Relaxed crystal structures

Ba4Al3Si5 (P-6m2), relaxed in r2SCAN:
{"group": "P-6m2", "cell": {"a": 8.51, "c": 5.181}, "sites": [["Ba", "1c", "1/3", "2/3", 0], ["Ba", "3j", 0.8389, 0.1611, 0], ["Al", "3k", 0.5015, 0.4985, 0.5], ["Si", "1b", 0, 0, 0.5], ["Si", "3k", 0.1648, 0.8352, 0.5], ["Si", "1f", "2/3", "1/3", 0.5]]}

Ba3Al4Si2 (P-62m), relaxed in r2SCAN:
{"group": "P-62m", "cell": {"a": 7.631, "c": 5.204}, "sites": [["Ba", "3f", 0.6601, 0, 0], ["Al", "1b", 0, 0, 0.5], ["Al", "3g", 0.3408, 0, 0.5], ["Si", "2d", "1/3", "2/3", 0.5]]}

Ba2Al3Si (Pmm2), relaxed in r2SCAN:
{"group": "Pmm2", "cell": {"a": 5.197, "b": 4.456, "c": 7.717}, "sites": [["Ba", "1a", 0, 0, 0.655], ["Ba", "1b", 0, 0.5, 0.1665], ["Al", "1c", 0.5, 0, -0.0005], ["Si", "1c", 0.5, 0, 0.3251], ["Al", "1d", 0.5, 0.5, 0.4899], ["Al", "1d", 0.5, 0.5, 0.8301]]}

SrAl2 (Fd-3m), relaxed in r2SCAN:
{"group": "Fd-3m", "origin": 2, "cell": {"a": 8.261}, "sites": [["Sr", "8a", 0.125, 0.125, 0.125], ["Al", "16d", 0.5, 0.5, 0.5]]}

BaZn2Al2 (I4/mmm), relaxed in r2SCAN:
{"group": "I4/mmm", "cell": {"a": 4.363, "c": 11.657}, "sites": [["Ba", "2a", 0, 0, 0], ["Al", "4d", 0, 0.5, 0.25], ["Zn", "4e", 0, 0, 0.3798]]}

Ba2Al3Si (P-6m2), relaxed in r2SCAN:
{"group": "P-6m2", "cell": {"a": 4.439, "c": 10.455}, "sites": [["Ba", "2g", 0, 0, 0.2506], ["Al", "1c", "1/3", "2/3", 0], ["Al", "1e", "2/3", "1/3", 0], ["Al", "1d", "1/3", "2/3", 0.5], ["Si", "1f", "2/3", "1/3", 0.5]]}

Ba3Al4Ge2 (P-62m), relaxed in r2SCAN:
{"group": "P-62m", "cell": {"a": 7.686, "c": 5.201}, "sites": [["Ba", "3f", 0.6601, 0, 0], ["Al", "1b", 0, 0, 0.5], ["Al", "3g", 0.3375, 0, 0.5], ["Ge", "2d", "1/3", "2/3", 0.5]]}

Ba3Al4Si2 (Cmcm), no spin, relaxed in r2SCAN:
{"group": "Cmcm", "cell": {"a": 13.212, "b": 7.623, "c": 10.412}, "sites": [["Ba", "4a", 0, 0, 0], ["Ba", "8e", 0.3298, 0, 0], ["Al", "4c", 0, 0.3337, 0.25], ["Al", "4c", 0, 0.6748, 0.25], ["Al", "8g", 0.1705, 0.163, 0.25], ["Si", "8g", 0.3334, 0.3333, 0.25]]}

Ba4Al5Si3 (P-6m2), relaxed in r2SCAN:
{"group": "P-6m2", "cell": {"a": 8.768, "c": 5.198}, "sites": [["Ba", "1c", "1/3", "2/3", 0], ["Ba", "3j", 0.8301, 0.1699, 0], ["Si", "3k", 0.4984, 0.5016, 0.5], ["Al", "1b", 0, 0, 0.5], ["Al", "3k", 0.1688, 0.8312, 0.5], ["Al", "1f", "2/3", "1/3", 0.5]]}
